Relaxed structures from a DFT study of Mn at the coincidence interface of Cu(111) with O-terminated α-quartz SiO2(0001)

They can include metastable forms and reference structures, such as a clean host or a free molecule. Learned potentials proposed many of the starting structures, and made any amorphous part.

A slab (Cu86MnO36Si15, net moment 3.1 μB), relaxed in r2SCAN with the first 21 atoms held:
138
Lattice="7.585 4.3792 0 -7.585 4.3792 0 0 0 38.24" pbc="T T F"
Si -5.202 5.273 15.037
Si -0.145 5.273 15.037
Si 4.911 5.273 15.037
O -5.682 3.957 15.834
O -0.626 3.957 15.834
O 4.431 3.957 15.834
O -2.486 2.061 16.173
O 2.571 2.061 16.173
O 0.042 6.44 16.173
Cu -2.304 3.803 17.198
Cu 2.752 3.803 17.198
Cu 0.224 8.182 17.198
Cu -1.096 1.52 17.548
Cu -3.625 5.899 17.548
Cu 1.432 5.899 17.548
Cu 1.357 1.556 17.64
Cu -4.838 3.718 17.564
Cu 0.218 3.717 17.564
Cu 5.275 3.717 17.564
Cu -1.172 5.935 17.64
Cu 3.885 5.936 17.64
O 2.539 5.986 6.414
O 3.034 4.47 6.498
Mn 5.133 4.217 6.584
O -2.311 4.37 6.584
O -0.851 0.687 6.694
O -2.923 6.897 7.019
Si -2.525 5.496 7.736
O -0.624 3.038 7.86
Si 2.623 5.306 7.896
Si -0.261 1.504 8
O 1.323 1.255 8.349
O 4.01 5.561 8.64
O -1.181 5.782 8.604
O -3.711 5.086 8.791
O 1.387 5.056 8.828
O -1.035 0.72 9.249
Si -5.137 5.368 9.48
Si -0.049 5.305 9.611
Si 5.092 5.324 9.858
O -5.551 4.07 10.368
O 2.598 2.262 10.5
O -0.45 4.009 10.483
O 4.617 3.989 10.603
O 0.22 6.533 10.63
O -2.514 2.253 10.785
Si 1.07 7.662 11.395
Si 3.473 3.229 11.451
Si -1.489 3.29 11.485
O 2.498 4.345 12.102
O 0.058 8.695 12.133
O -2.449 4.383 12.169
O 1.978 6.922 12.522
O -0.604 2.488 12.574
O -3.326 6.821 12.62
Si -0.128 1.1 13.238
Si 2.388 5.521 13.209
Si -2.688 5.505 13.291
O 1.303 1.374 13.944
O 3.816 5.731 13.941
O -1.268 5.81 13.998
O 6.351 5.018 14.33
O 1.274 5.062 14.294
O -3.75 4.972 14.388
Cu 0.137 0.81 19.53
Cu -1.118 3.028 19.549
Cu 3.939 3.026 19.55
Cu -2.391 5.189 19.532
Cu 2.665 5.188 19.531
Cu -3.619 3.045 19.563
Cu 1.436 3.045 19.562
Cu -4.899 5.2 19.614
Cu 0.159 5.2 19.615
Cu 5.214 5.199 19.613
Cu -1.091 7.425 19.562
Cu 1.41 7.406 19.55
Cu -2.374 2.297 21.626
Cu 0.151 2.292 21.619
Cu 2.68 2.299 21.627
Cu -6.18 4.484 21.627
Cu -3.632 4.486 21.647
Cu -1.121 4.483 21.629
Cu 3.934 4.481 21.63
Cu -2.375 6.672 21.62
Cu 0.152 6.678 21.627
Cu 2.68 6.669 21.616
Cu 1.424 4.483 21.651
Cu 6.479 4.486 21.65
Cu -1.111 1.57 23.703
Cu 1.417 1.566 23.692
Cu -4.905 3.755 23.682
Cu -2.369 3.754 23.699
Cu 0.151 3.755 23.695
Cu 2.685 3.751 23.708
Cu 5.209 3.755 23.695
Cu -3.638 5.949 23.695
Cu -1.107 5.946 23.696
Cu 1.418 5.949 23.696
Cu 3.948 5.943 23.688
Cu 0.156 8.134 23.702
Cu -3.637 3.025 25.741
Cu 0.154 0.839 25.766
Cu -1.109 3.029 25.773
Cu 1.417 3.024 25.765
Cu 3.95 3.025 25.77
Cu -4.904 5.217 25.753
Cu -2.369 5.217 25.755
Cu 0.157 5.216 25.768
Cu 2.685 5.215 25.756
Cu 5.21 5.216 25.769
Cu -1.107 7.408 25.765
Cu 1.419 7.408 25.758
Cu -2.376 2.304 27.828
Cu 0.162 2.299 27.831
Cu 2.689 2.3 27.831
Cu -6.163 4.491 27.82
Cu -3.631 4.485 27.799
Cu -1.105 4.491 27.831
Cu 1.429 4.487 27.822
Cu 3.95 4.487 27.831
Cu 6.482 4.487 27.83
Cu -2.364 6.674 27.821
Cu 0.16 6.677 27.832
Cu 2.692 6.679 27.801
Cu -4.926 3.776 29.825
Cu -1.09 1.561 29.866
Cu 1.428 1.579 29.888
Cu -2.342 3.748 29.882
Cu 0.163 3.751 29.867
Cu 2.687 3.775 29.899
Cu 5.224 3.757 29.867
Cu -1.12 5.94 29.898
Cu 1.395 5.927 29.868
Cu 3.975 5.928 29.877
Cu -3.628 5.986 29.865
Cu 0.153 8.128 29.886
Cu -3.679 4.467 31.716
Cu 2.701 6.737 31.716

A slab (Cu87O36Si15), relaxed in r2SCAN with the first 21 atoms held:
138
Lattice="7.585 4.3792 0 -7.585 4.3792 0 0 0 38.24" pbc="T T F"
Si -5.202 5.273 15.037
Si -0.145 5.273 15.037
Si 4.911 5.273 15.037
O -5.682 3.957 15.834
O -0.626 3.957 15.834
O 4.431 3.957 15.834
O -2.486 2.061 16.173
O 2.571 2.061 16.173
O 0.042 6.44 16.173
Cu -2.304 3.803 17.198
Cu 2.752 3.803 17.198
Cu 0.224 8.182 17.198
Cu -1.096 1.52 17.548
Cu -3.625 5.899 17.548
Cu 1.432 5.899 17.548
Cu 1.357 1.556 17.64
Cu -4.838 3.718 17.564
Cu 0.218 3.717 17.564
Cu 5.275 3.717 17.564
Cu -1.172 5.935 17.64
Cu 3.885 5.936 17.64
O -2.718 5.248 6.328
O 2.229 5.204 6.329
O -0.244 0.86 6.383
O 2.451 3.769 6.872
Si -0.142 1.409 7.843
O -0.584 3.086 7.816
Si -2.468 4.9 7.829
O -1.964 3.241 7.927
Si 2.477 5.018 7.933
O 1.33 1.467 8.526
O 3.834 5.51 8.589
O -1.298 5.706 8.629
O -3.773 4.881 8.802
O -1.133 0.73 8.953
O 1.299 5.17 8.98
Si -5.125 5.328 9.546
Si 5.034 5.317 9.665
Si -0.144 5.365 9.685
O -5.652 4.04 10.377
O -0.495 4.021 10.515
O 4.668 4.004 10.531
O 2.752 2.175 10.575
O -2.482 2.216 10.661
O 0.01 6.596 10.714
Si 3.586 3.239 11.444
Si 0.992 7.65 11.428
Si -1.545 3.253 11.463
O 2.565 4.311 12.114
O -2.529 4.331 12.159
O 0.041 8.712 12.186
O 1.93 6.869 12.503
O -0.677 2.481 12.592
O -3.192 6.867 12.625
Si 2.393 5.492 13.205
Si -0.142 1.124 13.267
Si -2.678 5.488 13.266
O 3.817 5.742 13.945
O 1.291 1.406 13.968
O -1.251 5.758 13.972
O 1.286 5.044 14.31
O -3.757 4.997 14.371
O 6.366 5.018 14.379
Cu 0.137 0.809 19.531
Cu -1.118 3.028 19.55
Cu -2.39 5.188 19.532
Cu 2.666 5.187 19.531
Cu 1.41 7.406 19.549
Cu -3.618 3.045 19.562
Cu 1.436 3.044 19.562
Cu 3.941 3.025 19.551
Cu -4.899 5.2 19.614
Cu 0.159 5.199 19.615
Cu 5.214 5.198 19.614
Cu -1.091 7.425 19.563
Cu -2.374 2.297 21.628
Cu 0.152 2.292 21.62
Cu 2.682 2.299 21.628
Cu -6.178 4.483 21.626
Cu -3.632 4.485 21.645
Cu -1.12 4.483 21.63
Cu 3.935 4.481 21.631
Cu -2.373 6.671 21.619
Cu 0.153 6.677 21.627
Cu 2.682 6.67 21.614
Cu 1.426 4.482 21.651
Cu 6.48 4.486 21.65
Cu -1.11 1.571 23.703
Cu 1.42 1.566 23.691
Cu -4.902 3.755 23.684
Cu -2.369 3.755 23.7
Cu 0.154 3.755 23.693
Cu 2.687 3.751 23.711
Cu 5.211 3.755 23.693
Cu -3.634 5.949 23.694
Cu -1.105 5.946 23.698
Cu 1.422 5.948 23.694
Cu 3.948 5.944 23.691
Cu 0.158 8.134 23.701
Cu -3.634 3.026 25.749
Cu -4.899 5.219 25.75
Cu 0.155 0.84 25.762
Cu -1.108 3.031 25.769
Cu 1.419 3.023 25.764
Cu 3.953 3.024 25.77
Cu -2.367 5.22 25.762
Cu 0.162 5.217 25.766
Cu 2.686 5.214 25.763
Cu 5.21 5.216 25.766
Cu -1.105 7.41 25.765
Cu 1.422 7.406 25.755
Cu -2.365 2.299 27.834
Cu 0.159 2.302 27.828
Cu 2.69 2.302 27.833
Cu -6.16 4.492 27.806
Cu -3.627 4.491 27.805
Cu -1.099 4.494 27.827
Cu 1.429 4.485 27.827
Cu 3.954 4.485 27.828
Cu 6.481 4.493 27.827
Cu -2.36 6.68 27.827
Cu 0.162 6.679 27.834
Cu 2.692 6.677 27.807
Cu -4.894 3.762 29.804
Cu -1.081 1.559 29.904
Cu 1.417 1.612 29.88
Cu -2.328 3.746 29.881
Cu 0.161 3.76 29.872
Cu 2.691 3.784 29.905
Cu 5.219 3.76 29.872
Cu -1.123 5.938 29.904
Cu 1.397 5.925 29.88
Cu 3.985 5.922 29.881
Cu -3.623 5.99 29.877
Cu 0.125 8.127 29.883
Cu -6.109 4.474 31.745
Cu -3.669 4.473 31.745
Cu 2.697 6.736 31.744

A slab (Cu86MnO36Si15, net moment 3.9 μB), relaxed in r2SCAN with the first 21 atoms held:
138
Lattice="7.585 4.3792 0 -7.585 4.3792 0 0 0 38.24" pbc="T T F"
Si -5.202 5.273 15.037
Si -0.145 5.273 15.037
Si 4.911 5.273 15.037
O -5.682 3.957 15.834
O -0.626 3.957 15.834
O 4.431 3.957 15.834
O -2.486 2.061 16.173
O 2.571 2.061 16.173
O 0.042 6.44 16.173
Cu -2.304 3.803 17.198
Cu 2.752 3.803 17.198
Cu 0.224 8.182 17.198
Cu -1.096 1.52 17.548
Cu -3.625 5.899 17.548
Cu 1.432 5.899 17.548
Cu 1.357 1.556 17.64
Cu -4.838 3.718 17.564
Cu 0.218 3.717 17.564
Cu 5.275 3.717 17.564
Cu -1.172 5.935 17.64
Cu 3.885 5.936 17.64
O -0.528 1.845 6.499
O -3.059 6.225 6.499
O 2.002 6.222 6.496
O -0.758 3.023 7.576
O 4.297 3.023 7.575
O 1.772 7.402 7.572
Si -0.221 1.566 8.063
Si -2.75 5.946 8.062
Si 2.307 5.945 8.061
O 1.271 1.398 8.593
O -1.257 5.778 8.592
O 3.799 5.778 8.593
O -3.754 5.068 8.969
O 1.302 5.069 8.967
O 6.358 5.067 8.968
Si -5.203 5.304 9.659
Si -0.147 5.304 9.658
Si 4.911 5.304 9.659
O -5.661 3.915 10.352
O -0.606 3.917 10.351
O 4.451 3.916 10.351
O -2.516 2.097 10.768
O 2.54 2.097 10.768
O 0.011 6.477 10.767
Si -1.568 3.212 11.45
Si 0.96 7.591 11.45
Si 3.489 3.212 11.45
O -2.506 4.334 12.132
O 2.551 4.334 12.132
O 0.023 8.714 12.131
O -0.62 2.5 12.55
O -3.149 6.878 12.55
O 1.906 6.878 12.55
Si -0.139 1.122 13.241
Si -2.667 5.501 13.241
Si 2.389 5.501 13.241
O 1.289 1.379 13.95
O -1.239 5.758 13.949
O 3.817 5.759 13.949
O -3.768 5.027 14.325
O 1.289 5.026 14.326
O 6.345 5.027 14.324
Cu 0.136 0.808 19.529
Cu -2.391 5.188 19.531
Cu 2.665 5.187 19.529
Cu 1.41 7.405 19.55
Cu -3.619 3.045 19.562
Cu -1.118 3.026 19.551
Cu 1.436 3.044 19.563
Cu 3.939 3.025 19.552
Cu -4.9 5.199 19.614
Cu 0.158 5.199 19.617
Cu 5.213 5.198 19.615
Cu -1.092 7.424 19.565
Cu -2.377 2.298 21.628
Cu 0.151 2.291 21.621
Cu 2.681 2.297 21.628
Cu -6.18 4.483 21.627
Cu -3.633 4.485 21.646
Cu -1.122 4.483 21.632
Cu 3.933 4.481 21.633
Cu -2.375 6.67 21.62
Cu 0.153 6.678 21.627
Cu 2.681 6.669 21.615
Cu 1.425 4.482 21.651
Cu 6.479 4.486 21.651
Cu -1.116 1.573 23.701
Cu 1.417 1.566 23.693
Cu 2.685 3.746 23.709
Cu -4.904 3.755 23.682
Cu -2.37 3.756 23.703
Cu 0.153 3.755 23.696
Cu 5.21 3.755 23.696
Cu -3.634 5.949 23.695
Cu -1.103 5.949 23.697
Cu 1.42 5.947 23.695
Cu 3.947 5.943 23.693
Cu 0.156 8.135 23.703
Cu -3.636 3.025 25.745
Cu -4.901 5.219 25.747
Cu 0.143 0.845 25.755
Cu -1.113 3.032 25.777
Cu 1.416 3.02 25.772
Cu 3.951 3.02 25.777
Cu -2.36 5.224 25.755
Cu 0.163 5.218 25.774
Cu 2.684 5.202 25.755
Cu 5.205 5.217 25.773
Cu -1.105 7.411 25.772
Cu 1.419 7.405 25.75
Cu 0.148 2.301 27.837
Cu -6.177 4.498 27.788
Cu -3.616 4.497 27.787
Cu -1.097 4.498 27.835
Cu 1.429 4.476 27.836
Cu 3.948 4.477 27.837
Cu 6.473 4.498 27.835
Cu -2.355 6.68 27.835
Cu 2.689 6.66 27.788
Cu -2.379 2.305 27.852
Cu 2.687 2.288 27.851
Cu 0.169 6.684 27.851
Mn -4.899 3.759 29.83
Cu -1.093 1.562 29.919
Cu 1.397 1.62 29.907
Cu -2.314 3.754 29.907
Cu 0.158 3.758 29.882
Cu 2.687 3.773 29.921
Cu 5.215 3.759 29.882
Cu -1.118 5.941 29.918
Cu 1.392 5.903 29.905
Cu 3.982 5.901 29.906
Cu -3.609 5.999 29.902
Cu 0.103 8.134 29.907
Cu -6.131 4.474 31.799
Cu -3.664 4.478 31.798
Cu 2.692 6.717 31.799

A slab (Cu86MnO36Si15, net moment 4.6 μB), relaxed in r2SCAN with the first 21 atoms held:
138
Lattice="7.585 4.3792 0 -7.585 4.3792 0 0 0 38.24" pbc="T T F"
Si -5.202 5.273 15.037
Si -0.145 5.273 15.037
Si 4.911 5.273 15.037
O -5.682 3.957 15.834
O -0.626 3.957 15.834
O 4.431 3.957 15.834
O -2.486 2.061 16.173
O 2.571 2.061 16.173
O 0.042 6.44 16.173
Cu -2.304 3.803 17.198
Cu 2.752 3.803 17.198
Cu 0.224 8.182 17.198
Cu -1.096 1.52 17.548
Cu -3.625 5.899 17.548
Cu 1.432 5.899 17.548
Cu 1.357 1.556 17.64
Cu -4.838 3.718 17.564
Cu 0.218 3.717 17.564
Cu 5.275 3.717 17.564
Cu -1.172 5.935 17.64
Cu 3.885 5.936 17.64
O -0.53 1.849 6.504
O -3.058 6.223 6.503
O 2.001 6.223 6.501
O -0.759 3.026 7.582
O 4.298 3.023 7.579
O 1.771 7.401 7.578
Si -0.221 1.569 8.068
Si -2.749 5.946 8.066
Si 2.307 5.944 8.066
O 1.272 1.401 8.597
O -1.257 5.78 8.598
O 3.799 5.778 8.598
O -3.754 5.07 8.974
O 1.302 5.067 8.971
O 6.359 5.071 8.974
Si -5.203 5.305 9.663
Si -0.146 5.303 9.662
Si 4.911 5.305 9.664
O -5.661 3.917 10.356
O -0.605 3.915 10.355
O 4.453 3.916 10.356
O -2.518 2.097 10.774
O 2.54 2.098 10.773
O 0.015 6.474 10.773
Si -1.569 3.214 11.454
Si 3.488 3.214 11.454
Si 0.96 7.593 11.453
O -2.507 4.338 12.132
O 2.55 4.339 12.131
O 0.02 8.716 12.132
O -0.624 2.501 12.556
O -3.153 6.882 12.557
O 1.906 6.883 12.557
Si -0.14 1.123 13.242
Si -2.668 5.503 13.243
Si 2.389 5.504 13.243
O 1.289 1.379 13.949
O -1.239 5.76 13.95
O 3.818 5.76 13.949
O -3.767 5.026 14.327
O 1.29 5.027 14.327
O 6.346 5.026 14.327
Cu 0.137 0.809 19.529
Cu -2.39 5.188 19.531
Cu 2.665 5.187 19.529
Cu -3.619 3.044 19.562
Cu -1.118 3.027 19.551
Cu 1.436 3.044 19.563
Cu 3.94 3.025 19.551
Cu -4.899 5.2 19.615
Cu 0.159 5.199 19.616
Cu 5.213 5.199 19.614
Cu -1.091 7.425 19.563
Cu 1.41 7.406 19.55
Cu -2.375 2.298 21.628
Cu 0.152 2.292 21.621
Cu 2.681 2.299 21.628
Cu -6.179 4.484 21.627
Cu -3.632 4.484 21.645
Cu -1.121 4.484 21.632
Cu 3.933 4.481 21.631
Cu 6.479 4.488 21.649
Cu -2.373 6.671 21.619
Cu 0.152 6.678 21.627
Cu 2.68 6.67 21.615
Cu 1.425 4.483 21.651
Cu -1.11 1.573 23.704
Cu 1.419 1.568 23.693
Cu -4.903 3.756 23.682
Cu -2.369 3.756 23.703
Cu 0.154 3.756 23.696
Cu 2.685 3.752 23.712
Cu 5.21 3.755 23.69
Cu -3.634 5.949 23.692
Cu -1.105 5.946 23.7
Cu 1.42 5.948 23.696
Cu 3.947 5.944 23.69
Cu 0.158 8.135 23.7
Cu -3.635 3.026 25.747
Cu -4.901 5.219 25.748
Cu 0.153 0.841 25.763
Cu -1.108 3.032 25.776
Cu 1.415 3.025 25.771
Cu 3.95 3.025 25.767
Cu -2.369 5.219 25.763
Cu 0.16 5.215 25.773
Cu 2.684 5.214 25.763
Cu 5.209 5.218 25.762
Cu -1.107 7.409 25.762
Cu 1.42 7.405 25.753
Cu -2.364 2.301 27.833
Cu 0.155 2.309 27.848
Cu 2.685 2.304 27.832
Cu -6.164 4.488 27.802
Cu -3.632 4.495 27.801
Cu -1.095 4.491 27.847
Cu 1.422 4.482 27.847
Cu 3.955 4.489 27.822
Cu 6.481 4.488 27.822
Cu -2.367 6.68 27.82
Cu 0.158 6.676 27.833
Cu 2.695 6.678 27.803
Cu -4.897 3.762 29.805
Cu -1.102 1.53 29.906
Cu 1.433 1.585 29.875
Cu -2.364 3.743 29.877
Cu 2.723 3.784 29.907
Cu 5.216 3.76 29.87
Cu 3.981 5.923 29.886
Cu -3.626 5.989 29.882
Cu -1.143 5.968 29.906
Cu 1.409 5.954 29.875
Cu 0.124 8.128 29.888
Mn 0.158 3.76 30.145
Cu -6.108 4.483 31.753
Cu -3.667 4.465 31.754
Cu 2.684 6.737 31.752

A slab (Cu86MnO36Si15, net moment 4.6 μB), relaxed in r2SCAN with the first 21 atoms held:
138
Lattice="7.585 4.3792 0 -7.585 4.3792 0 0 0 38.24" pbc="T T F"
Si -5.202 5.273 15.037
Si -0.145 5.273 15.037
Si 4.911 5.273 15.037
O -5.682 3.957 15.834
O -0.626 3.957 15.834
O 4.431 3.957 15.834
O -2.486 2.061 16.173
O 2.571 2.061 16.173
O 0.042 6.44 16.173
Cu -2.304 3.803 17.198
Cu 2.752 3.803 17.198
Cu 0.224 8.182 17.198
Cu -1.096 1.52 17.548
Cu -3.625 5.899 17.548
Cu 1.432 5.899 17.548
Cu 1.357 1.556 17.64
Cu -4.838 3.718 17.564
Cu 0.218 3.717 17.564
Cu 5.275 3.717 17.564
Cu -1.172 5.935 17.64
Cu 3.885 5.936 17.64
O -0.529 1.844 6.504
O -3.058 6.227 6.505
O 2.001 6.227 6.505
O -0.759 3.023 7.58
O 4.297 3.026 7.583
O 1.77 7.405 7.582
Si -0.222 1.567 8.068
Si -2.751 5.948 8.069
Si 2.307 5.948 8.069
O 1.27 1.402 8.6
O -1.258 5.78 8.6
O 3.799 5.781 8.601
O -3.755 5.07 8.975
O 1.302 5.071 8.975
O 6.359 5.07 8.975
Si -5.204 5.304 9.665
Si -0.147 5.304 9.665
Si 4.91 5.304 9.665
O -5.663 3.915 10.356
O -0.605 3.915 10.356
O 4.451 3.915 10.355
O -2.517 2.095 10.777
O 2.539 2.095 10.776
O 0.01 6.475 10.776
Si -1.569 3.214 11.455
Si 3.487 3.214 11.455
Si 0.958 7.593 11.455
O -2.507 4.339 12.132
O 2.549 4.338 12.132
O 0.02 8.717 12.133
O -0.623 2.504 12.558
O -3.152 6.883 12.557
O 1.904 6.883 12.558
Si -0.14 1.124 13.244
Si -2.667 5.504 13.243
Si 2.389 5.503 13.243
O 1.29 1.38 13.949
O -1.238 5.76 13.949
O 3.818 5.76 13.949
O -3.767 5.026 14.328
O 1.29 5.026 14.328
O 6.346 5.026 14.328
Cu 0.137 0.809 19.529
Cu -1.118 3.028 19.55
Cu -2.391 5.188 19.531
Cu 2.666 5.188 19.529
Cu -3.619 3.045 19.562
Cu 1.437 3.045 19.562
Cu 3.94 3.025 19.551
Cu -4.9 5.2 19.615
Cu 0.159 5.199 19.616
Cu 5.214 5.199 19.614
Cu -1.091 7.425 19.564
Cu 1.41 7.406 19.55
Cu -2.375 2.299 21.627
Cu 0.152 2.292 21.619
Cu 2.682 2.298 21.627
Cu -6.18 4.483 21.627
Cu -3.633 4.485 21.645
Cu -1.121 4.485 21.631
Cu 3.935 4.481 21.631
Cu 6.48 4.487 21.65
Cu -2.373 6.67 21.62
Cu 0.152 6.677 21.628
Cu 2.681 6.67 21.615
Cu 1.426 4.483 21.65
Cu -1.11 1.572 23.7
Cu 1.419 1.567 23.689
Cu -4.904 3.755 23.682
Cu -2.37 3.757 23.701
Cu 0.154 3.757 23.693
Cu 2.687 3.751 23.708
Cu 5.212 3.754 23.693
Cu -3.634 5.948 23.694
Cu -1.106 5.947 23.704
Cu 1.419 5.948 23.697
Cu 3.948 5.944 23.689
Cu 0.157 8.133 23.704
Cu -3.636 3.026 25.746
Cu -4.9 5.218 25.747
Cu 0.153 0.839 25.759
Cu -1.11 3.032 25.768
Cu 1.416 3.025 25.76
Cu 3.952 3.022 25.768
Cu -2.368 5.22 25.767
Cu 0.158 5.218 25.776
Cu 2.684 5.214 25.759
Cu 5.21 5.214 25.762
Cu -1.107 7.407 25.774
Cu 1.418 7.404 25.757
Cu -2.366 2.292 27.824
Cu 0.153 2.298 27.819
Cu 2.683 2.305 27.824
Cu -6.158 4.491 27.802
Cu -3.625 4.492 27.805
Cu -1.103 4.5 27.847
Cu 1.424 4.488 27.827
Cu 3.948 4.483 27.82
Cu 6.481 4.488 27.827
Cu -2.357 6.673 27.848
Cu 2.692 6.68 27.803
Cu 0.155 6.676 27.862
Cu -4.895 3.762 29.803
Cu -1.085 1.558 29.903
Cu 1.409 1.608 29.874
Cu -2.34 3.703 29.876
Cu 0.177 3.736 29.872
Cu 2.687 3.783 29.905
Cu 5.205 3.787 29.872
Cu 1.43 5.924 29.887
Cu 3.978 5.918 29.874
Cu -3.667 6.002 29.873
Cu 0.14 8.157 29.89
Mn -1.139 5.929 30.2
Cu -3.62 4.501 31.73
Cu -6.075 4.489 31.754
Cu 2.728 6.758 31.753

A slab (Cu86MnO36Si15, net moment 4.6 μB), relaxed in r2SCAN with the first 21 atoms held:
138
Lattice="7.585 4.3792 0 -7.585 4.3792 0 0 0 38.24" pbc="T T F"
Si -5.202 5.273 15.037
Si -0.145 5.273 15.037
Si 4.911 5.273 15.037
O -5.682 3.957 15.834
O -0.626 3.957 15.834
O 4.431 3.957 15.834
O -2.486 2.061 16.173
O 2.571 2.061 16.173
O 0.042 6.44 16.173
Cu -2.304 3.803 17.198
Cu 2.752 3.803 17.198
Cu 0.224 8.182 17.198
Cu -1.096 1.52 17.548
Cu -3.625 5.899 17.548
Cu 1.432 5.899 17.548
Cu 1.357 1.556 17.64
Cu -4.838 3.718 17.564
Cu 0.218 3.717 17.564
Cu 5.275 3.717 17.564
Cu -1.172 5.935 17.64
Cu 3.885 5.936 17.64
O -0.528 1.847 6.501
O -3.058 6.225 6.501
O 2.001 6.224 6.5
O -0.759 3.024 7.578
O 4.297 3.024 7.578
O 1.771 7.404 7.575
Si -0.222 1.567 8.065
Si -2.751 5.946 8.065
Si 2.307 5.947 8.065
O 1.27 1.4 8.597
O -1.259 5.779 8.597
O 3.799 5.78 8.597
O -3.755 5.068 8.97
O 1.301 5.072 8.971
O 6.358 5.069 8.97
Si -5.203 5.304 9.662
Si -0.147 5.305 9.662
Si 4.91 5.305 9.662
O -5.662 3.916 10.354
O -0.604 3.916 10.355
O 4.452 3.916 10.354
O -2.515 2.097 10.771
O 2.541 2.096 10.772
O 0.01 6.477 10.772
Si -1.568 3.214 11.453
Si 3.488 3.213 11.453
Si 0.959 7.593 11.453
O -2.506 4.337 12.132
O 2.55 4.337 12.132
O 0.021 8.717 12.133
O -0.623 2.502 12.556
O -3.151 6.881 12.555
O 1.904 6.88 12.555
Si -0.139 1.124 13.243
Si -2.667 5.503 13.242
Si 2.389 5.502 13.242
O -1.239 5.76 13.95
O 3.817 5.759 13.95
O 1.289 1.38 13.95
O -3.767 5.027 14.326
O 1.29 5.026 14.327
O 6.346 5.026 14.327
Cu 0.139 0.811 19.53
Cu -2.389 5.189 19.531
Cu 2.666 5.188 19.53
Cu 1.41 7.407 19.549
Cu -3.618 3.045 19.562
Cu -1.116 3.028 19.552
Cu 1.436 3.045 19.564
Cu 3.941 3.026 19.551
Cu -4.897 5.201 19.614
Cu 0.159 5.198 19.617
Cu 5.213 5.2 19.613
Cu -1.089 7.427 19.562
Cu -2.374 2.3 21.627
Cu 0.154 2.294 21.624
Cu 2.685 2.3 21.627
Cu -6.176 4.487 21.626
Cu -3.628 4.485 21.646
Cu -1.119 4.483 21.636
Cu 3.933 4.483 21.63
Cu 6.48 4.491 21.646
Cu -2.37 6.671 21.617
Cu 0.153 6.678 21.625
Cu 2.679 6.672 21.614
Cu 1.426 4.484 21.655
Cu -1.11 1.578 23.703
Cu 1.427 1.574 23.695
Cu -4.899 3.76 23.682
Cu -2.365 3.753 23.712
Cu 0.156 3.756 23.705
Cu 2.686 3.752 23.715
Cu 5.211 3.757 23.682
Cu -3.627 5.948 23.691
Cu -1.101 5.945 23.702
Cu 3.943 5.949 23.685
Cu 1.417 5.95 23.697
Cu 0.16 8.141 23.69
Cu 0.159 0.855 25.748
Cu -4.888 5.224 25.75
Cu 5.198 5.225 25.743
Cu -1.1 7.413 25.743
Cu 1.424 7.414 25.743
Cu -3.636 3.029 25.754
Cu -1.101 3.032 25.799
Cu 1.42 3.031 25.791
Cu 3.957 3.019 25.761
Cu -2.359 5.212 25.771
Cu 0.161 5.209 25.786
Cu 2.676 5.218 25.761
Cu -2.367 2.321 27.84
Cu 2.68 2.297 27.842
Cu -6.158 4.513 27.782
Cu -3.618 4.488 27.828
Cu 3.943 4.464 27.797
Cu 6.455 4.518 27.766
Cu -2.333 6.68 27.804
Cu 0.184 6.672 27.807
Cu 2.686 6.679 27.806
Cu 0.176 2.3 27.878
Cu -1.107 4.487 27.892
Cu 1.434 4.508 27.88
Cu 0.072 8.169 29.729
Cu -4.948 3.76 29.786
Cu 3.981 5.859 29.8
Cu -3.581 6.037 29.819
Cu -1.089 1.57 29.898
Cu 0.195 3.761 29.916
Cu 2.685 3.752 29.924
Cu 5.222 3.768 29.856
Cu -1.056 5.982 29.908
Cu 1.438 1.551 30.027
Cu 1.441 5.976 30.029
Mn -2.395 3.772 30.238
Cu -4.426 5.002 31.749
Cu 1.18 7.993 31.73
Cu -4.267 2.556 31.759
